Relaxed structures: P42/mbc SeO2(100) on Pna21 MgGeN2(010)

2 cells of SeO2(100) on 3 of MgGeN2(010), with [001] along [001]; the film is strained by +2.0% and −0.1% in the plane and +0.9% along its normal. The learned potential PET-MAD placed the film on the substrate, for up to three pairs of terminations. DFT then relaxed up to 6 Å on each side of the interface, with the rest of the substrate held and the rest of the film rigid, and the same atoms of each slab alone.

The interface (36 Ge, 36 Mg, 72 N, 80 O and 40 Se atoms), relaxed in r2SCAN+rVV10:
264
Lattice="5.1618 0 0 0 16.4716 0 0 0 56" pbc="T T F"
N 3.082 2.248 7.052
N 3.082 7.739 7.052
N 3.082 13.229 7.052
Mg 5.083 2.253 7.211
Mg 5.083 7.743 7.211
Mg 5.083 13.234 7.211
N 0.708 0.359 7.328
N 0.708 5.85 7.328
N 0.708 11.341 7.328
Ge 2.46 0.684 7.488
Ge 2.46 6.175 7.488
Ge 2.46 11.665 7.488
N 3.285 5.142 8.732
N 3.285 10.633 8.732
N 3.285 16.123 8.732
Mg 2.57 3.246 8.78
Ge 5.141 5.087 8.837
Mg 2.57 8.737 8.78
Ge 5.141 10.577 8.837
Mg 2.57 14.227 8.78
Ge 5.141 16.068 8.837
N 0.475 3.3 8.946
N 0.475 8.79 8.946
N 0.475 14.281 8.946
N 0.487 0.559 10.364
N 0.487 6.05 10.364
N 0.487 11.541 10.364
Mg 2.586 0.473 10.533
Ge 5.115 2.349 10.475
Mg 2.586 5.964 10.533
Ge 5.115 7.84 10.475
Mg 2.586 11.454 10.533
Ge 5.115 13.33 10.475
N 3.26 2.425 10.595
N 3.26 7.916 10.595
N 3.26 13.406 10.595
N 0.681 3.075 12.012
N 0.681 8.566 12.012
N 0.681 14.056 12.012
Ge 2.541 3.15 12.135
Mg 0 5.024 12.117
Ge 2.541 8.641 12.135
Mg 0 10.514 12.117
Ge 2.541 14.131 12.135
Mg 0 16.005 12.117
N 3.069 4.941 12.25
N 3.069 10.431 12.25
N 3.069 15.922 12.25
N 3.069 2.195 13.656
N 3.069 7.686 13.656
N 3.069 13.177 13.656
Ge 2.541 0.405 13.772
Mg 0 2.278 13.789
Ge 2.541 5.896 13.772
Mg 0 7.769 13.789
Ge 2.541 11.386 13.772
Mg 0 13.259 13.789
N 0.681 0.33 13.895
N 0.681 5.82 13.895
N 0.681 11.311 13.895
N 3.262 5.161 15.309
N 3.262 10.651 15.309
N 3.262 16.142 15.309
Mg 2.58 3.212 15.414
Ge 5.122 5.086 15.431
Mg 2.58 8.703 15.414
Ge 5.122 10.576 15.431
Mg 2.58 14.193 15.414
Ge 5.122 16.067 15.431
N 0.488 3.295 15.547
N 0.488 8.786 15.547
N 0.488 14.276 15.547
N 0.488 0.55 16.953
N 0.488 6.04 16.953
N 0.488 11.531 16.953
Mg 2.58 0.467 17.086
Ge 5.122 2.34 17.068
Mg 2.58 5.957 17.086
Ge 5.122 7.831 17.068
Mg 2.58 11.448 17.086
Ge 5.122 13.321 17.068
N 3.262 2.415 17.191
N 3.262 7.906 17.191
N 3.262 13.396 17.191
N 0.681 3.075 18.605
N 0.681 8.566 18.605
N 0.681 14.056 18.605
Ge 2.541 3.15 18.728
Mg 0 5.024 18.71
Ge 2.541 8.641 18.728
Mg 0 10.514 18.71
Ge 2.541 14.131 18.728
Mg 0 16.005 18.71
N 3.069 4.941 18.844
N 3.069 10.431 18.844
N 3.069 15.922 18.844
N 3.069 2.195 20.249
N 3.069 7.686 20.249
N 3.069 13.177 20.249
Ge 2.541 0.405 20.365
Mg 0 2.278 20.382
Ge 2.541 5.896 20.365
Mg 0 7.769 20.382
Ge 2.541 11.386 20.365
Mg 0 13.259 20.382
N 0.683 0.332 20.498
N 0.683 5.82 20.497
N 0.682 11.311 20.49
N 3.263 5.184 21.915
N 3.257 10.66 21.92
N 3.26 16.149 21.905
Mg 2.587 3.22 21.982
Ge 5.123 5.096 22.045
Mg 2.585 8.705 21.977
Ge 5.12 10.576 22.023
Mg 2.588 14.2 21.979
Ge 5.119 16.078 22.046
N 0.488 8.787 22.126
N 0.492 14.285 22.126
N 0.487 3.301 22.154
N 0.488 11.543 23.535
N 0.479 0.536 23.584
N 0.494 6.063 23.566
Mg 2.573 0.477 23.733
Ge 5.131 2.323 23.687
Mg 2.584 5.99 23.744
Ge 0 7.845 23.671
Mg 2.571 11.48 23.747
Ge 5.145 13.334 23.654
N 3.272 2.374 23.763
N 3.3 7.915 23.796
N 3.288 13.362 23.771
Ge 2.448 3.416 25.007
Ge 2.462 14.399 25.031
N 0.732 8.737 25.113
Ge 2.495 8.935 25.051
N 0.691 3.093 25.199
N 0.71 14.038 25.178
Mg 5.102 5.018 25.338
Mg 5.107 10.587 25.266
N 3.088 4.968 25.432
N 3.09 15.96 25.447
Mg 5.119 15.965 25.406
N 3.107 10.498 25.598
O 0.417 6.447 26.69
O 0.453 16.114 27.399
Se 0.431 6.576 28.28
O 2.985 8.095 28.297
O 1.728 13.925 28.449
O 4.363 13.924 28.457
O 1.721 5.335 28.606
O 4.313 5.328 28.629
Se 3.007 9.68 28.652
Se 0.461 15.227 28.744
O 3.038 16.328 28.941
Se 3.03 1.459 29.076
Se 3.041 13.77 29.674
Se 3.005 5.501 29.826
O 3.044 12.144 29.843
O 4.369 9.58 29.875
O 1.717 9.62 29.97
Se 0.44 10.871 30.201
O 1.686 1.52 30.281
O 4.356 1.532 30.301
O 2.998 3.925 30.281
Se 0.447 2.837 30.412
O 0.453 5.871 31.03
O 0.457 13.925 31.113
O 0.403 10.933 31.826
O 0.454 3.021 32.025
Se 0.455 6.118 32.636
O 1.751 7.389 32.68
O 4.323 7.391 32.681
Se 0.456 14.301 32.688
O 1.747 15.591 32.68
O 4.328 15.591 32.681
O 3.034 13.046 32.904
O 3.036 4.828 32.968
Se 3.034 3.226 33.257
Se 3.034 11.462 33.257
Se 3.035 7.369 33.953
Se 3.035 15.605 33.953
O 3.038 0.714 34.303
O 3.038 8.95 34.303
O 1.741 3.254 34.535
O 4.327 3.252 34.534
O 1.741 11.49 34.535
O 4.327 11.488 34.534
Se 0.453 1.984 34.574
Se 0.453 10.219 34.574
O 0.47 6.999 35.146
O 0.47 15.234 35.146
O 0.453 1.752 36.194
O 0.453 9.988 36.194
O 1.762 5.493 36.81
O 4.342 5.489 36.814
Se 0.468 6.755 36.765
O 1.762 13.729 36.81
O 4.342 13.725 36.814
Se 0.468 14.991 36.765
O 3.05 8.037 37.066
O 3.05 16.273 37.066
Se 3.048 1.384 37.408
Se 3.048 9.619 37.408
Se 3.048 5.505 38.094
Se 3.048 13.741 38.094
O 3.047 3.922 38.44
O 3.047 12.158 38.44
O 1.763 1.367 38.691
O 4.333 1.369 38.692
Se 0.468 2.631 38.737
O 1.763 9.603 38.691
O 4.333 9.605 38.692
Se 0.468 10.867 38.737
O 0.452 5.87 39.312
O 0.452 14.106 39.312
O 0.47 2.872 40.356
O 0.47 11.108 40.356
Se 0.453 6.122 40.93
Se 0.453 14.357 40.93
O 1.749 7.382 40.985
O 4.316 7.38 40.981
O 1.749 15.618 40.985
O 4.316 15.616 40.981
O 3.034 4.808 41.226
O 3.034 13.044 41.226
Se 3.034 3.226 41.574
Se 3.034 11.462 41.574
Se 3.035 7.369 42.27
Se 3.035 15.605 42.27
O 3.038 0.714 42.62
O 3.038 8.95 42.62
Se 0.453 1.986 42.925
O 1.75 3.257 42.856
O 4.323 3.26 42.851
Se 0.453 10.222 42.925
O 1.75 11.493 42.856
O 4.323 11.496 42.851
O 0.458 6.991 43.57
O 0.458 15.227 43.57
O 0.45 1.735 44.528
O 0.45 9.97 44.528
Se 0.462 6.83 45.18
Se 0.462 15.066 45.18
O 1.708 5.505 45.344
O 4.369 5.511 45.345
O 1.708 13.741 45.344
O 4.369 13.747 45.345
O 3.029 7.977 45.438
O 3.029 16.213 45.438
Se 3.033 1.329 45.882
Se 3.033 9.565 45.882
Se 3.039 5.524 46.561
Se 3.039 13.76 46.561
O 3.037 3.942 46.91
O 3.037 12.178 46.91
O 1.742 1.236 47.103
O 4.33 1.231 47.095
O 1.742 9.472 47.103
O 4.33 9.467 47.095
Se 0.453 2.567 47.264
Se 0.453 10.803 47.264
O 0.448 2.814 48.833
O 0.448 11.05 48.833

The strained slab of P42/mbc SeO2(100) alone (80 O and 40 Se atoms), relaxed in r2SCAN+rVV10:
120
Lattice="5.1618 0 0 0 16.4716 0 0 0 35.84" pbc="T T F"
O 0.317 6.896 6.893
O 0.586 15.13 6.897
Se 0.354 6.649 8.46
Se 0.553 14.884 8.464
O 1.669 5.35 8.581
O 4.403 13.581 8.589
O 4.255 5.287 8.654
O 1.818 13.524 8.652
O 2.943 8.034 8.776
O 3.143 16.269 8.777
Se 3.093 1.375 9.133
Se 2.987 9.611 9.134
Se 2.932 5.405 9.834
Se 3.136 13.64 9.837
O 1.671 1.311 10.238
O 2.89 3.811 10.257
O 4.398 9.551 10.255
O 3.172 12.046 10.261
O 4.334 1.41 10.439
O 1.735 9.64 10.428
Se 0.49 2.68 10.502
Se 0.424 10.915 10.502
O 0.448 5.8 11.181
O 0.472 14.036 11.183
O 0.55 2.844 12.111
O 0.374 11.083 12.111
Se 0.458 6.075 12.779
O 1.758 7.348 12.832
O 4.33 7.356 12.84
Se 0.463 14.311 12.781
O 1.755 15.59 12.838
O 4.329 15.586 12.836
O 3.047 4.784 13.082
O 3.035 13.019 13.082
Se 3.039 3.194 13.418
Se 3.039 11.43 13.418
Se 3.041 7.337 14.114
Se 3.041 15.573 14.114
O 3.043 0.682 14.464
O 3.043 8.918 14.464
Se 0.459 1.952 14.734
O 1.746 3.222 14.696
O 4.332 3.22 14.695
Se 0.459 10.188 14.734
O 1.746 11.458 14.696
O 4.332 11.456 14.695
O 0.475 6.967 15.307
O 0.475 15.203 15.307
O 0.458 1.72 16.354
O 0.458 9.956 16.354
Se 0.474 6.724 16.926
Se 0.474 14.96 16.926
O 1.768 5.461 16.971
O 4.347 5.458 16.975
O 1.768 13.697 16.971
O 4.347 13.694 16.975
O 3.056 8.005 17.227
O 3.056 16.241 17.227
Se 3.053 1.352 17.569
Se 3.053 9.588 17.569
Se 3.054 5.473 18.255
Se 3.054 13.709 18.255
O 3.053 3.891 18.6
O 3.053 12.126 18.6
O 1.768 1.335 18.852
O 4.338 1.338 18.853
Se 0.473 2.599 18.898
O 1.768 9.571 18.852
O 4.338 9.574 18.853
Se 0.473 10.835 18.898
O 0.457 5.839 19.473
O 0.457 14.074 19.473
O 0.475 2.84 20.516
O 0.475 11.076 20.516
Se 0.459 6.09 21.09
O 4.321 7.348 21.142
O 1.754 7.35 21.146
Se 0.459 14.326 21.09
O 1.754 15.586 21.146
O 4.321 15.584 21.142
O 3.039 4.777 21.387
O 3.039 13.012 21.387
Se 3.039 3.194 21.735
Se 3.039 11.43 21.735
Se 3.041 7.337 22.43
Se 3.041 15.573 22.43
O 3.043 0.682 22.78
O 3.043 8.918 22.78
O 1.755 3.225 23.017
O 4.329 3.229 23.012
O 1.755 11.461 23.017
O 4.329 11.464 23.012
Se 0.459 1.954 23.086
Se 0.459 10.19 23.086
O 0.464 6.96 23.73
O 0.464 15.196 23.73
O 0.455 1.703 24.689
O 0.455 9.939 24.689
Se 0.467 6.798 25.34
Se 0.467 15.034 25.34
O 1.713 5.474 25.504
O 4.374 5.479 25.506
O 1.713 13.71 25.504
O 4.374 13.715 25.506
O 3.034 7.945 25.599
O 3.034 16.181 25.599
Se 3.038 1.297 26.043
Se 3.038 9.533 26.043
Se 3.044 5.492 26.722
Se 3.044 13.728 26.722
O 3.042 3.91 27.071
O 3.042 12.146 27.071
O 1.747 1.204 27.263
O 4.335 1.199 27.256
O 1.747 9.44 27.263
O 4.335 9.435 27.256
Se 0.458 2.536 27.425
Se 0.458 10.771 27.425
O 0.453 2.782 28.993
O 0.453 11.018 28.993

The interface (36 Ge, 36 Mg, 72 N, 80 O and 40 Se atoms), relaxed in r2SCAN+rVV10:
264
Lattice="5.1618 0 0 0 16.4716 0 0 0 56" pbc="T T F"
N 0.663 3.072 7.284
N 0.663 8.562 7.284
N 0.663 14.053 7.284
Mg 5.101 4.936 7.434
Mg 5.101 10.427 7.434
Mg 5.101 15.917 7.434
N 3.093 4.948 7.568
N 3.093 10.438 7.568
N 3.093 15.929 7.568
Ge 2.328 3.316 7.702
Ge 2.328 8.806 7.702
Ge 2.328 14.297 7.702
N 3.085 2.194 8.939
N 3.085 7.685 8.939
N 3.085 13.175 8.939
Mg 5.147 2.266 9.033
Mg 5.147 7.757 9.033
Mg 5.147 13.247 9.033
Ge 2.533 0.418 9.053
Ge 2.533 5.909 9.053
Ge 2.533 11.399 9.053
N 0.681 0.328 9.172
N 0.681 5.818 9.172
N 0.681 11.309 9.172
N 3.261 5.176 10.593
N 3.261 10.666 10.593
N 3.261 16.157 10.593
Mg 2.581 3.223 10.734
Ge 5.119 5.089 10.718
Mg 2.581 8.714 10.734
Ge 5.119 10.579 10.718
Mg 2.581 14.205 10.734
Ge 5.119 16.07 10.718
N 0.478 3.295 10.829
N 0.478 8.786 10.829
N 0.478 14.276 10.829
N 0.488 0.55 12.238
N 0.488 6.04 12.238
N 0.488 11.531 12.238
Mg 2.58 0.467 12.371
Ge 5.122 2.34 12.353
Mg 2.58 5.957 12.371
Ge 5.122 7.831 12.353
Mg 2.58 11.448 12.371
Ge 5.122 13.321 12.353
N 3.262 2.415 12.476
N 3.262 7.906 12.476
N 3.262 13.396 12.476
N 0.681 3.075 13.89
N 0.681 8.566 13.89
N 0.681 14.056 13.89
Ge 2.541 3.15 14.013
Mg 0 5.024 13.995
Ge 2.541 8.641 14.013
Mg 0 10.514 13.995
Ge 2.541 14.131 14.013
Mg 0 16.005 13.995
N 3.069 4.941 14.128
N 3.069 10.431 14.128
N 3.069 15.922 14.128
N 3.069 2.195 15.534
N 3.069 7.686 15.534
N 3.069 13.177 15.534
Ge 2.541 0.405 15.65
Ge 2.541 5.896 15.65
Ge 2.541 11.386 15.65
Mg 0 2.278 15.667
Mg 0 7.769 15.667
Mg 0 13.259 15.667
N 0.681 0.33 15.773
N 0.681 5.82 15.773
N 0.681 11.311 15.773
N 3.262 5.161 17.187
N 3.262 10.651 17.187
N 3.262 16.142 17.187
Mg 2.58 3.212 17.292
Ge 5.122 5.086 17.309
Mg 2.58 8.703 17.292
Ge 5.122 10.576 17.309
Mg 2.58 14.193 17.292
Ge 5.122 16.067 17.309
N 0.488 3.295 17.425
N 0.488 8.786 17.425
N 0.488 14.276 17.425
N 0.488 0.55 18.831
N 0.488 6.04 18.831
N 0.488 11.531 18.831
Ge 5.122 2.34 18.946
Ge 5.122 7.831 18.946
Ge 5.122 13.321 18.946
Mg 2.58 0.467 18.964
Mg 2.58 5.957 18.964
Mg 2.58 11.448 18.964
N 3.262 2.415 19.069
N 3.262 7.906 19.069
N 3.262 13.396 19.069
N 0.681 3.075 20.483
N 0.681 8.566 20.483
N 0.681 14.056 20.483
Ge 2.541 3.15 20.606
Mg 0 5.024 20.588
Ge 2.541 8.641 20.606
Mg 0 10.514 20.588
Ge 2.541 14.131 20.606
Mg 0 16.005 20.588
N 3.07 4.94 20.712
N 3.059 10.433 20.75
N 3.073 15.91 20.722
N 3.083 2.16 22.082
N 3.053 7.701 22.149
Ge 2.546 0.381 22.245
Mg 0.001 2.226 22.203
Ge 2.532 5.902 22.225
N 3.048 13.175 22.154
N 0.68 5.849 22.305
Mg 5.15 7.782 22.255
Ge 2.52 11.375 22.289
Mg 0.005 13.263 22.286
N 0.692 0.285 22.382
N 0.653 11.272 22.396
N 3.272 5.123 23.719
Mg 2.592 3.184 23.808
Ge 5.123 5.053 23.808
N 3.278 16.156 23.799
N 0.534 3.291 23.89
N 3.22 10.616 23.852
Mg 2.526 8.666 23.951
Ge 5.083 10.57 23.963
Mg 2.58 14.214 23.975
Ge 5.134 16.074 23.964
N 0.448 8.767 24.113
N 0.512 14.296 24.105
Ge 4.987 2.304 25.279
N 0.554 5.955 25.283
N 0.527 0.616 25.432
Ge 5.09 7.605 25.418
N 0.498 11.515 25.412
Ge 4.963 13.204 25.428
Mg 2.547 0.671 25.464
N 3.28 2.523 25.588
Mg 2.526 5.523 25.598
Mg 2.505 11.576 25.616
N 3.191 7.689 25.661
N 3.245 13.423 25.706
O 0.86 3.599 26.625
O 5.076 7.858 27.321
O 0.617 13.547 27.312
Se 3.317 7.524 27.431
O 3.104 5.819 27.531
Se 0.738 3.962 28.196
O 1.946 11.294 28.221
O 4.546 11.288 28.311
O 4.523 2.854 28.509
Se 0.666 12.539 28.609
O 1.958 2.706 28.712
O 3.158 13.628 28.937
Se 3.193 15.232 28.999
Se 3.24 11.088 29.575
O 3.255 9.485 29.733
Se 3.325 2.89 29.841
O 4.78 6.58 30.133
O 4.612 15.293 30.108
O 3.404 1.292 30.189
Se 0.62 0.184 30.332
Se 0.495 7.936 30.298
O 1.941 15.407 30.287
O 0.537 3.178 30.983
O 0.532 11.298 30.996
O 0.562 0.333 31.947
O 0.541 8.331 31.909
Se 0.536 3.424 32.593
O 1.829 4.691 32.615
O 4.399 4.684 32.631
Se 0.534 11.609 32.587
O 1.824 12.901 32.621
O 4.402 12.899 32.624
O 3.113 10.351 32.842
O 3.105 2.13 32.898
Se 3.11 0.53 33.203
Se 3.11 8.766 33.203
Se 3.111 4.673 33.898
Se 3.111 12.909 33.898
O 3.114 6.254 34.249
O 3.114 14.49 34.249
O 1.817 0.558 34.481
O 4.403 0.556 34.48
Se 0.529 7.524 34.519
O 1.817 8.794 34.481
O 4.403 8.792 34.48
Se 0.529 15.759 34.519
O 0.546 4.303 35.092
O 0.546 12.539 35.092
O 0.529 7.292 36.139
O 0.529 15.528 36.139
Se 0.544 4.06 36.711
Se 0.544 12.295 36.711
O 1.838 2.797 36.756
O 4.418 2.794 36.76
O 1.838 11.033 36.756
O 4.418 11.03 36.76
O 3.126 5.341 37.012
O 3.126 13.577 37.012
Se 3.123 6.924 37.353
Se 3.123 15.159 37.353
Se 3.124 2.809 38.039
Se 3.124 11.045 38.039
O 3.123 1.226 38.385
O 3.123 9.462 38.385
O 1.839 6.907 38.637
O 4.409 6.909 38.638
O 1.839 15.143 38.637
O 4.409 15.145 38.638
Se 0.544 8.171 38.683
Se 0.544 16.407 38.683
O 0.528 3.174 39.258
O 0.528 11.41 39.258
O 0.546 0.176 40.301
O 0.546 8.412 40.301
Se 0.529 3.426 40.875
O 1.825 4.686 40.93
O 4.392 4.684 40.927
Se 0.529 11.662 40.875
O 1.825 12.922 40.93
O 4.392 12.92 40.927
O 3.11 2.112 41.172
O 3.11 10.348 41.172
Se 3.11 0.53 41.52
Se 3.11 8.766 41.52
Se 3.111 4.673 42.215
Se 3.111 12.909 42.215
O 3.114 6.254 42.565
O 3.114 14.49 42.565
O 1.825 0.561 42.802
O 4.399 0.565 42.797
O 1.825 8.797 42.802
O 4.399 8.8 42.797
Se 0.529 7.526 42.871
Se 0.529 15.762 42.871
O 0.534 4.295 43.515
O 0.534 12.531 43.515
O 0.526 7.275 44.474
O 0.526 15.51 44.474
Se 0.537 4.134 45.125
Se 0.537 12.37 45.125
O 1.784 2.81 45.289
O 4.445 2.815 45.29
O 1.784 11.045 45.289
O 4.445 11.051 45.29
O 3.105 5.281 45.384
O 3.105 13.517 45.384
Se 3.109 6.869 45.828
Se 3.109 15.105 45.828
Se 3.115 2.828 46.506
Se 3.115 11.064 46.506
O 3.113 1.246 46.856
O 3.113 9.482 46.856
O 1.818 6.776 47.048
O 4.406 6.771 47.041
O 1.818 15.012 47.048
O 4.406 15.007 47.041
Se 0.528 8.107 47.209
Se 0.528 16.343 47.209
O 0.524 0.118 48.778
O 0.524 8.354 48.778
